Relaxed structures from a DFT study of one Ti atom on free-standing monolayer h-BN with a 21.8° tilt boundary of pentagons and heptagons, with N-N bonds

They can include metastable forms and reference structures, such as a clean host or a free molecule. Learned potentials proposed many of the starting structures, and made any amorphous part.

A slab (B48N48Ti, net moment 2 μB), relaxed in r2SCAN+rVV10:
97
Lattice="13.253 0 0 0 19.338 0 0 0 14" pbc="T T F"
N 2.932 -0.001 5.712
N 9.548 0.004 5.685
N 11.786 0.722 5.839
B 10.411 1.112 5.814
B 3.8 18.229 5.817
B 10.413 18.236 5.807
N 11.785 18.633 5.816
N 5.166 0.714 5.907
B 3.794 1.106 5.864
N 5.169 18.624 5.881
B 1.541 0.013 5.976
B 8.159 0.003 5.976
N 3.314 16.932 6.02
N 0.963 1.361 6.133
N 7.592 1.361 6.144
B 6.182 1.682 6.146
B 12.804 1.683 6.11
N 3.299 2.39 6.108
N 9.923 2.397 6.072
N 9.927 16.949 6.084
B 6.185 17.655 6.126
B 12.794 17.677 6.116
N 0.967 17.977 6.123
N 7.593 17.979 6.143
B 1.873 2.521 6.246
B 8.499 2.522 6.238
B 1.897 16.818 6.212
B 8.501 16.822 6.245
N 12.312 3.057 6.324
B 4.283 15.93 6.341
N 5.692 16.278 6.322
N 5.687 3.055 6.353
B 4.274 3.4 6.389
B 10.899 3.403 6.36
B 10.892 15.941 6.385
N 12.316 16.29 6.351
N 1.403 3.853 6.532
N 8.03 3.853 6.535
N 1.406 15.49 6.537
N 8.034 15.489 6.542
B 6.618 4.128 6.6
B 13.244 4.129 6.585
B 6.622 15.209 6.59
B 13.239 15.193 6.596
N 3.793 4.715 6.712
N 10.419 4.716 6.698
N 3.796 14.621 6.696
N 10.421 14.625 6.713
B 2.357 4.918 6.779
B 8.984 4.919 6.774
B 2.367 14.414 6.781
B 8.984 14.421 6.784
N 6.149 5.468 6.893
N 12.776 5.468 6.882
B 11.37 5.779 6.944
B 4.748 13.557 6.948
B 11.368 13.55 6.938
N 12.774 13.85 6.854
N 6.152 13.869 6.885
B 4.744 5.779 6.955
N 1.878 6.225 7.131
N 8.505 6.226 7.13
N 1.879 13.111 7.127
N 8.506 13.112 7.131
B 0.456 6.522 7.173
B 7.084 6.523 7.177
N 10.907 7.117 7.246
N 10.905 12.215 7.24
B 0.457 12.803 7.157
B 7.085 12.813 7.175
N 4.28 7.118 7.252
N 4.282 12.22 7.252
B 2.852 7.249 7.416
B 9.479 7.249 7.413
B 5.19 8.261 7.435
B 11.816 8.26 7.43
B 5.191 11.075 7.435
B 11.816 11.071 7.424
B 2.854 12.087 7.414
B 9.479 12.086 7.413
N 6.6 7.876 7.47
N 13.226 7.875 7.466
N 6.6 11.461 7.468
N 13.226 11.455 7.455
N 4.641 9.669 7.567
N 11.267 9.667 7.561
N 8.995 8.492 7.849
B 0.969 8.837 7.788
B 7.596 8.838 7.79
B 3.2 9.668 7.793
B 9.826 9.667 7.791
B 0.97 10.496 7.784
B 7.596 10.498 7.79
N 2.368 10.844 7.845
N 8.995 10.844 7.849
N 2.368 8.492 7.85
Ti 0.499 16.964 8.315

A slab (B48N48Ti, net moment 2 μB), relaxed in r2SCAN+rVV10:
97
Lattice="13.253 0 0 0 19.338 0 0 0 14" pbc="T T F"
N 9.556 0 5.846
N 2.936 19.336 5.941
N 5.173 0.717 6.016
N 11.791 0.718 6.006
B 3.804 1.113 6.02
B 10.418 1.109 5.961
B 3.814 18.23 5.987
B 10.418 18.233 5.981
N 5.183 18.626 5.988
N 11.792 18.626 6.019
B 1.518 0.022 6.133
B 8.163 0.002 6.103
N 0.957 1.388 6.211
N 7.596 1.365 6.247
B 6.189 1.689 6.243
B 12.804 1.7 6.211
N 3.303 2.403 6.199
N 9.927 2.401 6.178
N 3.304 16.942 6.222
N 9.928 16.944 6.217
B 12.796 17.647 6.247
B 6.192 17.653 6.243
B 1.873 2.539 6.323
B 8.503 2.527 6.336
B 1.866 16.789 6.332
N 0.962 17.971 6.251
N 7.597 17.976 6.263
N 5.69 3.063 6.44
N 12.311 3.074 6.405
B 10.9 3.415 6.449
N 5.692 16.276 6.438
N 12.312 16.27 6.432
B 8.504 16.815 6.362
B 4.278 3.414 6.468
B 4.285 15.92 6.476
B 10.9 15.928 6.479
N 1.404 3.872 6.595
N 8.033 3.86 6.623
B 13.241 15.184 6.643
N 1.399 15.447 6.552
N 8.033 15.48 6.638
B 6.621 4.137 6.686
B 13.244 4.146 6.655
B 6.623 15.201 6.69
N 3.795 4.729 6.783
N 10.42 4.728 6.781
B 2.358 14.392 6.816
N 3.796 14.604 6.766
N 10.42 14.612 6.797
B 2.359 4.933 6.85
B 8.985 4.928 6.862
N 12.774 13.848 6.944
B 8.985 14.411 6.876
N 6.152 5.476 6.981
N 12.776 5.483 6.959
B 4.746 5.789 7.04
B 11.371 5.79 7.03
B 4.747 13.543 7.026
B 11.369 13.544 7.031
N 6.152 13.86 6.978
N 1.879 6.236 7.216
N 8.506 6.232 7.226
B 0.457 12.796 7.236
N 1.879 13.09 7.181
N 8.505 13.105 7.231
B 0.458 6.532 7.262
B 7.085 6.529 7.274
N 4.282 7.124 7.349
N 10.907 7.124 7.345
N 4.282 12.208 7.33
N 10.906 12.211 7.345
B 7.085 12.807 7.275
B 2.854 7.254 7.518
B 9.48 7.253 7.518
B 5.192 8.263 7.542
B 11.817 8.264 7.536
B 5.192 11.07 7.535
B 11.816 11.069 7.531
B 2.854 12.076 7.494
B 9.479 12.082 7.521
N 6.601 7.879 7.577
N 13.227 7.88 7.572
N 6.601 11.457 7.576
N 13.227 11.451 7.555
N 4.642 9.667 7.677
N 11.267 9.667 7.674
B 0.971 8.838 7.907
B 7.597 8.838 7.908
B 3.201 9.667 7.909
B 9.827 9.667 7.91
B 0.971 10.496 7.897
B 7.597 10.497 7.909
N 2.37 8.491 7.971
N 8.996 8.491 7.969
N 2.369 10.844 7.957
N 8.996 10.844 7.97
Ti 2.438 18.363 8.154

A slab (B48N48Ti), relaxed in r2SCAN+rVV10:
97
Lattice="13.253 0 0 0 19.338 0 0 0 14" pbc="T T F"
Ti 0.085 18.442 5.03
N 2.933 0.009 6.738
N 9.554 0.006 6.789
B 10.414 18.23 6.849
B 3.79 1.115 6.908
B 3.788 18.242 6.909
N 11.811 18.628 6.852
B 1.519 0.02 6.953
N 5.165 0.722 6.985
N 11.789 0.724 7.026
B 10.413 1.106 6.995
N 5.163 18.631 6.988
B 8.159 0.002 7.079
N 9.93 16.945 7.122
N 0.965 1.382 7.23
N 3.3 2.404 7.168
N 3.298 16.95 7.162
B 12.802 17.634 7.238
B 6.178 17.662 7.22
N 0.959 17.978 7.214
N 7.592 17.979 7.219
N 7.591 1.357 7.28
B 6.179 1.683 7.252
B 12.814 1.696 7.263
N 9.925 2.381 7.29
B 1.875 2.533 7.338
B 1.879 16.813 7.322
B 8.5 16.821 7.303
B 8.497 2.514 7.411
N 5.685 16.287 7.422
N 5.687 3.058 7.46
N 12.311 3.056 7.511
B 4.273 3.405 7.479
B 4.272 15.943 7.457
B 10.894 15.938 7.47
N 12.303 16.282 7.489
B 10.9 3.395 7.562
N 1.402 15.493 7.647
N 8.031 15.492 7.614
N 8.029 3.847 7.697
N 1.405 3.86 7.658
B 6.616 4.128 7.73
B 13.247 4.131 7.742
B 6.617 15.215 7.676
B 13.243 15.212 7.727
N 3.793 4.719 7.822
N 3.791 14.63 7.799
N 10.415 14.629 7.811
N 10.418 4.71 7.883
B 2.358 4.924 7.897
B 8.982 4.914 7.941
B 2.357 14.425 7.883
B 8.979 14.424 7.867
N 6.149 5.47 8.018
N 12.776 5.47 8.04
B 4.743 13.565 8.043
N 6.148 13.876 7.976
N 12.774 13.876 8.018
B 4.743 5.782 8.07
B 11.37 5.779 8.109
B 11.368 13.566 8.069
N 1.877 13.12 8.244
N 8.502 13.118 8.224
N 1.878 6.231 8.256
N 8.503 6.226 8.278
B 0.457 6.528 8.309
B 7.082 6.526 8.307
N 4.279 12.227 8.349
B 0.456 12.819 8.295
B 7.08 12.82 8.265
N 4.28 7.123 8.366
N 10.906 7.12 8.395
N 10.905 12.227 8.364
B 2.853 7.256 8.533
B 5.189 8.267 8.546
B 5.188 11.083 8.533
B 2.853 12.095 8.522
B 9.476 12.095 8.517
B 9.477 7.253 8.553
N 6.598 7.881 8.588
N 13.226 7.882 8.597
B 11.815 8.266 8.565
B 11.815 11.083 8.552
N 6.597 11.468 8.563
N 13.225 11.468 8.587
N 4.64 9.676 8.672
N 11.266 9.676 8.687
B 0.97 8.846 8.908
B 7.593 8.847 8.901
B 3.2 9.676 8.902
B 9.823 9.677 8.907
B 0.97 10.506 8.904
B 7.593 10.506 8.888
N 2.369 8.501 8.965
N 8.991 8.502 8.97
N 2.369 10.853 8.959
N 8.991 10.853 8.951

A slab (B48N48Ti, net moment 2 μB), relaxed in r2SCAN+rVV10:
97
Lattice="13.253 0 0 0 19.338 0 0 0 14" pbc="T T F"
Ti 1.988 18.004 5.043
N 9.558 0 6.826
N 2.933 19.335 6.784
B 3.8 1.113 6.92
B 3.811 18.229 6.936
B 10.42 18.23 6.946
B 1.516 0.022 7.033
N 5.168 0.717 6.995
N 11.794 0.715 7
B 10.421 1.107 6.957
N 5.175 18.628 7.012
N 11.794 18.624 6.994
B 8.164 -0.001 7.087
N 0.964 1.379 7.229
N 7.594 1.36 7.248
B 6.187 1.686 7.233
B 12.808 1.691 7.225
N 3.303 2.397 7.161
N 9.928 2.394 7.194
N 3.303 16.938 7.159
N 9.931 16.94 7.176
B 12.802 17.646 7.208
B 6.191 17.654 7.23
N 0.969 17.972 7.219
N 7.598 17.974 7.239
B 1.875 2.53 7.32
B 8.504 2.521 7.344
B 1.871 16.794 7.314
B 8.506 16.813 7.328
N 5.69 3.059 7.428
N 12.314 3.064 7.429
B 4.283 15.924 7.445
N 5.691 16.277 7.419
N 12.317 16.272 7.418
B 4.277 3.406 7.453
B 10.902 3.407 7.468
B 10.904 15.928 7.453
N 1.407 3.861 7.612
N 8.033 3.854 7.63
N 1.405 15.473 7.639
N 8.035 15.479 7.615
B 6.622 4.133 7.682
B 13.247 4.136 7.675
B 6.623 15.202 7.671
B 13.246 15.199 7.684
N 3.796 4.719 7.785
N 10.421 4.72 7.797
N 3.797 14.615 7.783
N 10.423 14.615 7.785
B 2.361 4.925 7.855
B 8.986 4.921 7.869
B 2.36 14.41 7.87
B 8.987 14.413 7.856
N 6.153 5.472 7.976
N 12.779 5.475 7.974
B 4.747 5.783 8.035
B 11.373 5.784 8.04
B 4.748 13.551 8.032
B 11.373 13.551 8.037
N 6.153 13.863 7.966
N 12.778 13.861 7.982
N 1.881 6.23 8.215
N 8.507 6.228 8.225
N 1.882 13.106 8.229
N 8.508 13.106 8.214
B 0.46 6.528 8.262
B 7.086 6.526 8.267
N 4.283 7.12 8.339
N 10.909 7.121 8.346
N 4.283 12.216 8.342
N 10.909 12.214 8.342
B 0.46 12.809 8.274
B 7.087 12.809 8.258
B 2.856 7.252 8.506
B 9.482 7.251 8.513
B 5.193 8.262 8.528
B 11.819 8.262 8.532
B 5.193 11.073 8.527
B 11.819 11.073 8.533
B 2.856 12.083 8.514
B 9.481 12.084 8.506
N 6.602 7.877 8.565
N 13.229 7.878 8.565
N 6.603 11.458 8.559
N 13.229 11.458 8.572
N 4.644 9.668 8.664
N 11.27 9.668 8.668
B 0.973 8.838 8.892
B 7.598 8.838 8.89
B 3.204 9.667 8.896
B 9.829 9.668 8.895
B 0.973 10.497 8.896
B 7.598 10.498 8.887
N 8.997 10.844 8.95
N 2.372 8.491 8.951
N 8.997 8.492 8.954
N 2.372 10.843 8.957

A slab (B48N48Ti, net moment 2 μB), relaxed in r2SCAN+rVV10:
97
Lattice="13.253 0 0 0 19.338 0 0 0 14" pbc="T T F"
N 1.453 15.373 5.631
N 12.324 16.166 5.588
B 0.021 15.089 5.674
B 1.951 16.715 5.654
N 3.362 16.993 5.711
B 10.9 15.941 5.822
B 12.809 17.507 5.773
N 1.008 17.814 5.773
N 12.793 13.758 5.949
B 2.409 14.327 5.894
B 4.338 15.957 5.9
N 3.841 14.595 5.969
N 10.425 14.592 5.975
N 9.985 17.049 6.037
B 3.804 18.311 6.008
B 11.38 13.502 6.137
N 8.07 15.523 6.146
N 5.731 16.336 6.093
B 1.486 19.159 6.087
N 2.879 0.054 6.223
N 1.908 13.02 6.205
B 9 14.415 6.165
B 6.661 15.239 6.174
B 8.559 16.885 6.215
B 0.479 12.727 6.295
B 4.781 13.538 6.277
N 6.179 13.875 6.299
B 6.22 17.725 6.31
N 11.97 18.509 6.285
N 5.147 18.684 6.341
N 8.516 13.095 6.442
N 7.645 18.026 6.478
B 10.564 18.303 6.451
B 2.876 12.055 6.647
N 4.308 12.2 6.583
N 10.917 12.195 6.563
B 7.1 12.81 6.559
N 5.088 0.699 6.819
N 13.235 11.439 6.781
B 9.491 12.088 6.755
B 3.677 1.069 6.889
B 11.82 11.076 6.893
N 6.605 11.483 6.932
B 8.264 19.321 6.911
B 5.201 11.088 6.958
N 9.711 19.285 7.08
N 7.596 1.29 7.202
B 6.155 1.61 7.155
N 2.373 10.886 7.218
N 4.647 9.717 7.334
N 11.269 9.721 7.314
B 0.978 10.551 7.262
B 7.599 10.562 7.336
N 8.997 10.902 7.304
N 5.644 2.972 7.446
N 3.208 2.248 7.529
B 8.487 2.437 7.547
B 6.583 4.074 7.542
B 5.176 8.303 7.534
B 9.823 9.749 7.494
B 3.204 9.753 7.508
B 4.218 3.295 7.596
N 7.999 3.801 7.577
N 6.12 5.45 7.61
B 7.053 6.548 7.64
N 6.581 7.933 7.61
B 11.807 8.322 7.559
Ti 0.033 19.114 7.638
B 8.939 4.906 7.699
B 4.717 5.762 7.683
N 8.47 6.258 7.682
N 4.266 7.147 7.674
N 10.889 7.169 7.661
B 9.455 7.313 7.717
N 13.215 7.97 7.723
B 7.582 8.941 7.66
B 0.97 8.967 7.724
B 10.46 0.969 7.78
N 3.766 4.666 7.767
B 11.339 5.807 7.826
B 2.845 7.329 7.832
N 8.976 8.622 7.785
N 9.884 2.277 7.882
N 10.364 4.721 7.853
B 2.336 4.92 7.888
N 12.75 5.532 7.94
N 1.866 6.28 7.887
B 0.444 6.598 7.862
N 2.366 8.646 7.883
B 1.807 2.471 7.95
B 10.819 3.379 8.045
N 1.377 3.857 8.028
B 13.216 4.185 8.112
N 11.776 0.744 8.292
N 0.858 1.444 8.307
N 12.229 3.165 8.294
B 12.71 1.831 8.412

A slab (B48N48Ti, net moment 4 μB), relaxed in r2SCAN+rVV10:
97
Lattice="13.253 0 0 0 19.338 0 0 0 14" pbc="T T F"
Ti 12.978 19.331 5.085
N 11.8 1.252 5.918
N 11.801 18.084 5.933
N 9.634 0 6.387
B 10.448 1.207 6.391
B 10.448 18.131 6.403
N 2.92 0.001 6.589
B 1.488 0.001 6.661
B 12.745 1.929 6.719
B 12.746 17.413 6.739
B 3.786 1.11 6.759
N 0.905 1.429 6.809
N 0.905 17.913 6.823
B 3.786 18.231 6.769
B 8.251 0.002 6.855
N 5.162 0.716 6.851
N 5.162 18.625 6.857
N 3.292 2.406 6.984
N 3.292 16.937 7.005
N 7.627 1.34 7.092
B 6.204 1.662 7.103
N 9.938 2.374 7.058
B 1.86 2.555 7.085
B 1.86 16.789 7.106
N 9.938 16.97 7.078
B 6.204 17.681 7.115
N 7.627 18.002 7.101
B 8.523 2.496 7.267
N 5.697 3.038 7.334
B 4.279 3.395 7.337
B 8.523 16.847 7.285
N 12.306 3.138 7.371
B 10.883 3.406 7.418
B 4.279 15.95 7.36
B 10.883 15.939 7.444
N 12.306 16.208 7.398
N 5.697 16.306 7.355
N 1.405 3.87 7.491
N 1.405 15.476 7.519
N 8.04 3.818 7.633
B 6.627 4.103 7.643
B 13.251 4.163 7.662
N 3.8 4.708 7.695
N 3.8 14.637 7.722
B 6.627 15.242 7.666
B 13.251 15.183 7.691
N 8.04 15.527 7.655
N 10.411 4.695 7.846
B 2.365 4.921 7.779
B 2.365 14.425 7.807
B 8.978 4.893 7.902
N 6.156 5.449 7.937
B 8.978 14.453 7.927
N 10.411 14.651 7.874
N 12.78 5.474 8.032
B 4.751 5.769 7.969
B 4.751 13.576 7.993
N 6.156 13.896 7.96
B 11.368 5.762 8.098
B 11.368 13.584 8.124
N 12.78 13.872 8.061
N 1.886 6.22 8.186
N 8.502 6.206 8.243
B 7.083 6.508 8.244
N 1.887 13.126 8.213
B 0.465 6.528 8.279
N 4.287 7.111 8.27
N 4.287 12.233 8.289
B 0.465 12.817 8.304
B 7.083 12.836 8.264
N 8.501 13.139 8.266
N 10.907 7.106 8.387
N 10.906 12.238 8.406
B 2.862 7.246 8.453
B 9.474 7.237 8.519
N 6.599 7.868 8.508
B 5.194 8.258 8.459
B 5.194 11.085 8.47
N 6.599 11.474 8.521
B 2.862 12.098 8.473
B 9.474 12.106 8.537
N 13.232 7.878 8.574
B 11.817 8.257 8.553
N 4.649 9.671 8.589
B 11.817 11.086 8.565
N 13.232 11.465 8.59
N 11.268 9.671 8.675
B 7.59 8.839 8.823
B 3.212 9.67 8.827
B 7.59 10.502 8.83
N 2.382 8.492 8.89
N 8.986 8.495 8.905
B 0.983 8.841 8.865
B 9.821 9.67 8.868
B 0.984 10.5 8.873
N 2.383 10.848 8.902
N 8.986 10.846 8.915

A slab (B48N48Ti), relaxed in r2SCAN+rVV10:
97
Lattice="13.253 0 0 0 19.338 0 0 0 14" pbc="T T F"
N 11.798 1.2 5.494
N 11.798 18.138 5.494
B 10.428 1.221 5.849
B 10.428 18.117 5.849
N 9.62 0 5.913
B 12.766 2.088 5.923
B 12.766 17.25 5.923
B 1.509 0 6.097
N 2.92 0 6.14
N 0.91 1.488 6.164
N 0.91 17.85 6.164
B 3.786 1.116 6.316
B 3.786 18.222 6.318
B 8.244 0 6.354
N 5.156 0.716 6.434
N 9.911 2.463 6.354
N 12.311 3.346 6.443
N 12.311 15.991 6.442
N 9.911 16.874 6.353
N 5.156 18.623 6.435
N 3.293 2.419 6.502
B 1.863 2.602 6.516
B 1.863 16.737 6.518
N 3.292 16.92 6.506
N 7.627 1.356 6.584
B 6.205 1.672 6.637
B 10.873 3.522 6.623
B 10.873 15.816 6.622
B 6.205 17.667 6.639
N 7.627 17.982 6.585
B 8.514 2.543 6.671
B 8.514 16.795 6.672
Ti 12.602 0 6.771
N 5.694 3.051 6.858
B 4.279 3.412 6.853
N 1.406 3.934 6.871
B 0.001 4.294 6.908
B 0.001 15.044 6.91
N 1.405 15.405 6.874
B 4.279 15.927 6.858
N 5.694 16.288 6.862
N 8.035 3.857 7.07
B 6.623 4.125 7.143
B 6.623 15.214 7.147
N 8.035 15.482 7.073
N 3.799 4.728 7.203
N 10.406 4.772 7.159
B 2.366 4.959 7.244
B 2.366 14.38 7.248
N 3.799 14.611 7.209
N 10.406 14.566 7.16
B 8.975 4.938 7.317
B 8.975 14.401 7.319
N 12.78 5.562 7.382
N 12.78 13.777 7.384
N 6.153 5.465 7.466
B 4.749 5.783 7.504
B 11.362 5.826 7.467
B 11.362 13.513 7.468
B 4.749 13.556 7.51
N 6.152 13.874 7.471
N 1.886 6.247 7.685
N 8.501 6.228 7.743
N 1.886 13.092 7.69
N 8.501 13.111 7.746
B 7.081 6.52 7.782
B 0.466 6.572 7.753
N 4.285 7.12 7.83
N 4.285 12.22 7.835
B 0.466 12.767 7.756
B 7.081 12.819 7.786
N 10.9 7.136 7.866
N 10.9 12.203 7.868
B 2.861 7.256 8.014
B 9.472 7.254 8.044
B 5.193 8.261 8.038
B 5.193 11.078 8.04
B 2.861 12.083 8.018
B 9.472 12.085 8.047
N 6.599 7.873 8.086
N 13.231 7.897 8.126
B 11.815 8.271 8.085
B 11.815 11.067 8.087
N 13.231 11.441 8.128
N 6.599 11.466 8.089
N 4.646 9.669 8.18
N 11.261 9.669 8.235
B 7.589 8.837 8.427
B 3.211 9.669 8.434
B 7.589 10.501 8.428
N 2.383 8.488 8.501
N 8.986 8.49 8.504
B 0.983 8.841 8.472
B 9.817 9.669 8.454
B 0.983 10.497 8.474
N 8.987 10.848 8.506
N 2.383 10.851 8.503

A slab (B48N48Ti, net moment 2 μB), relaxed in r2SCAN+rVV10:
97
Lattice="13.253 0 0 0 19.338 0 0 0 14" pbc="T T F"
N 9.545 19.333 5.736
N 2.934 0 5.778
B 3.795 1.109 5.911
B 3.795 18.232 5.922
B 10.412 18.222 5.864
N 5.168 0.716 5.965
B 10.4 1.088 5.967
N 5.167 18.625 5.974
N 11.786 18.613 5.956
B 1.542 19.336 6.046
B 8.156 19.331 6.043
N 11.782 0.7 6.064
N 3.304 2.399 6.148
N 9.924 16.931 6.085
N 0.982 1.359 6.201
N 7.59 1.353 6.247
B 6.181 1.68 6.223
N 3.3 16.945 6.16
B 12.811 17.648 6.195
B 6.182 17.654 6.199
N 0.965 17.978 6.209
N 7.593 17.971 6.19
B 12.831 1.666 6.281
N 9.926 2.371 6.285
B 1.882 2.522 6.308
B 1.875 16.818 6.307
B 8.5 16.809 6.265
B 8.488 2.51 6.388
N 5.689 3.057 6.424
B 4.277 3.405 6.447
B 4.275 15.935 6.439
B 10.901 15.928 6.393
N 5.687 16.28 6.4
N 12.315 16.274 6.373
N 12.315 3.047 6.482
B 10.895 3.411 6.527
N 1.407 3.852 6.62
N 8.029 3.851 6.641
B 6.619 15.206 6.642
B 13.246 15.204 6.637
N 1.405 15.484 6.591
N 8.031 15.479 6.567
B 0.001 4.134 6.707
B 6.617 4.131 6.682
N 10.421 14.617 6.735
N 3.795 4.719 6.781
N 10.415 4.737 6.779
B 2.358 14.419 6.836
B 8.985 14.415 6.812
N 3.794 14.621 6.766
B 2.36 4.922 6.859
B 8.979 4.928 6.862
N 6.15 13.868 6.943
N 12.777 13.866 6.934
N 6.149 5.474 6.966
N 12.777 5.472 6.981
B 4.744 5.784 7.027
B 11.37 5.793 7.028
B 4.745 13.558 7.011
B 11.371 13.556 6.994
N 1.879 6.228 7.215
N 8.502 6.236 7.203
B 0.458 12.814 7.233
B 7.084 12.814 7.231
N 1.879 13.112 7.19
N 8.506 13.111 7.179
B 0.459 6.529 7.261
B 7.081 6.531 7.251
N 4.28 7.122 7.327
N 10.907 7.13 7.32
N 4.281 12.221 7.315
N 10.907 12.221 7.306
B 2.853 7.254 7.497
B 9.478 7.259 7.487
N 6.599 7.883 7.544
N 13.227 7.882 7.546
B 5.189 8.267 7.51
B 11.818 8.271 7.508
B 5.19 11.079 7.503
B 11.817 11.08 7.499
N 6.6 11.464 7.534
N 13.227 11.464 7.534
B 2.853 12.09 7.481
B 9.48 12.091 7.474
N 4.641 9.673 7.64
N 11.268 9.675 7.638
N 2.369 8.497 7.93
N 8.994 8.5 7.925
B 0.971 8.844 7.868
B 7.596 8.846 7.865
B 3.2 9.674 7.869
B 9.827 9.676 7.867
B 0.97 10.504 7.862
B 7.597 10.505 7.862
N 2.368 10.849 7.922
N 8.996 10.852 7.921
Ti 11.355 1.696 8.264

A slab (B48N48Ti, net moment 2 μB), relaxed in r2SCAN+rVV10:
97
Lattice="13.253 0 0 0 19.338 0 0 0 14" pbc="T T F"
N 2.94 0 5.7
N 9.55 0 5.776
N 5.168 0.715 5.95
N 11.788 0.716 5.931
B 3.797 1.107 5.883
B 10.412 1.108 5.905
B 3.797 18.232 5.88
B 10.412 18.231 5.906
N 5.169 18.623 5.948
N 11.788 18.622 5.932
B 1.559 0 6.037
B 8.159 0 6.06
N 0.962 1.357 6.236
N 7.591 1.36 6.226
B 6.182 1.681 6.212
B 12.797 1.682 6.224
N 3.3 2.389 6.165
N 9.924 2.393 6.167
N 3.3 16.949 6.161
N 9.924 16.945 6.168
B 6.182 17.658 6.211
B 12.797 17.656 6.223
N 0.962 17.981 6.234
N 7.591 17.979 6.227
B 1.881 2.523 6.341
B 8.499 2.519 6.327
B 1.881 16.814 6.338
B 8.499 16.82 6.327
N 5.686 3.054 6.424
N 12.31 3.056 6.431
N 5.686 16.284 6.422
N 12.31 16.282 6.429
B 4.274 3.397 6.463
B 10.898 3.401 6.46
B 4.274 15.941 6.46
B 10.898 15.937 6.46
N 1.404 3.846 6.644
N 8.03 3.85 6.622
N 1.404 15.492 6.641
N 8.03 15.488 6.622
B 6.618 4.126 6.681
B 13.243 4.125 6.694
B 6.618 15.212 6.68
B 13.243 15.213 6.692
N 3.792 4.709 6.805
N 10.418 4.714 6.794
N 3.792 14.629 6.803
N 10.418 14.624 6.794
B 2.358 4.914 6.881
B 8.982 4.917 6.864
B 2.358 14.424 6.878
B 8.982 14.421 6.863
N 6.149 5.466 6.978
N 12.776 5.465 6.985
B 4.744 5.776 7.044
B 11.369 5.777 7.041
B 4.744 13.562 7.042
B 11.369 13.561 7.04
N 6.149 13.872 6.976
N 12.776 13.873 6.983
N 1.878 6.222 7.228
N 8.503 6.225 7.215
N 1.878 13.116 7.226
N 8.503 13.114 7.215
B 0.456 6.521 7.269
B 7.082 6.523 7.26
N 4.279 7.115 7.34
N 10.906 7.117 7.336
N 4.28 12.223 7.338
N 10.906 12.221 7.335
B 0.456 12.817 7.268
B 7.082 12.816 7.259
B 2.852 7.248 7.505
B 9.478 7.249 7.498
B 5.189 8.261 7.518
B 11.816 8.261 7.519
B 5.189 11.078 7.517
B 11.816 11.077 7.518
N 6.598 11.463 7.55
B 2.852 12.09 7.503
B 9.478 12.089 7.497
N 6.598 7.876 7.55
N 13.225 7.875 7.555
N 4.64 9.669 7.647
N 11.267 9.669 7.648
N 13.225 11.463 7.554
N 2.367 8.494 7.931
N 8.993 8.494 7.928
B 0.969 8.839 7.871
B 7.595 8.839 7.867
B 3.199 9.669 7.873
B 9.825 9.669 7.872
B 0.969 10.499 7.87
B 7.595 10.499 7.867
N 2.367 10.845 7.93
N 8.993 10.845 7.928
Ti 0.729 19.334 8.3

A slab (B48N48Ti), relaxed in r2SCAN+rVV10:
97
Lattice="13.253 0 0 0 19.338 0 0 0 14" pbc="T T F"
N 2.386 8.499 5.116
N 8.99 8.502 5.101
B 0.987 8.848 5.141
B 9.825 9.678 5.135
B 0.988 10.507 5.126
N 2.387 10.855 5.095
N 8.99 10.853 5.083
B 7.593 8.847 5.184
B 3.216 9.678 5.174
B 7.594 10.509 5.171
N 11.272 9.679 5.328
N 13.236 7.887 5.436
N 4.653 9.679 5.413
B 11.821 11.094 5.434
N 13.236 11.473 5.406
B 9.478 7.247 5.493
N 6.603 7.877 5.502
B 5.197 8.266 5.549
B 11.821 8.266 5.456
B 5.198 11.093 5.529
N 6.604 11.483 5.478
B 2.866 12.106 5.522
B 9.478 12.114 5.459
N 10.91 7.115 5.625
B 2.866 7.254 5.558
N 10.911 12.247 5.589
B 0.469 6.537 5.735
N 4.29 7.12 5.74
N 4.291 12.242 5.706
B 0.469 12.826 5.688
B 7.087 12.845 5.731
N 8.505 13.147 5.728
N 1.89 6.229 5.829
N 8.505 6.216 5.772
B 7.086 6.517 5.769
N 1.891 13.135 5.779
B 11.371 5.772 5.917
B 11.372 13.593 5.867
N 12.785 13.882 5.928
N 12.784 5.484 5.983
B 4.755 5.778 6.043
B 4.755 13.585 6
N 6.16 13.905 6.033
B 8.982 4.903 6.112
N 6.159 5.458 6.076
B 8.982 14.462 6.064
N 10.415 14.661 6.115
N 10.415 4.705 6.169
B 2.368 4.93 6.234
B 2.369 14.435 6.182
N 3.804 4.718 6.318
N 3.804 14.647 6.268
B 0.002 15.194 6.296
B 6.631 15.251 6.326
N 8.044 15.537 6.336
N 8.044 3.827 6.379
B 6.631 4.112 6.369
B 0.001 4.173 6.353
N 1.409 3.879 6.522
N 1.409 15.486 6.469
B 10.888 15.949 6.543
N 12.309 3.148 6.644
B 10.887 3.416 6.596
B 4.283 15.959 6.63
N 12.31 16.219 6.587
N 5.701 16.315 6.637
B 8.527 2.505 6.743
N 5.7 3.047 6.675
B 4.283 3.404 6.674
B 8.527 16.857 6.706
N 7.631 1.349 6.914
B 6.208 1.67 6.903
B 1.863 2.563 6.925
B 1.864 16.798 6.884
N 9.943 16.979 6.91
B 6.208 17.69 6.88
N 7.631 18.011 6.894
N 3.296 2.414 7.025
N 9.942 2.383 6.953
N 3.296 16.946 6.985
B 8.255 0.009 7.145
N 5.167 18.633 7.141
N 5.167 0.724 7.153
B 3.79 1.117 7.248
N 0.908 1.436 7.198
N 0.909 17.921 7.171
B 3.79 18.239 7.228
B 1.492 0.008 7.341
B 12.749 1.937 7.291
B 12.75 17.421 7.251
N 2.924 0.008 7.414
N 9.638 0.006 7.612
B 10.452 1.214 7.616
B 10.453 18.138 7.589
N 11.804 1.258 8.09
N 11.806 18.089 8.059
Ti 12.981 19.332 8.917
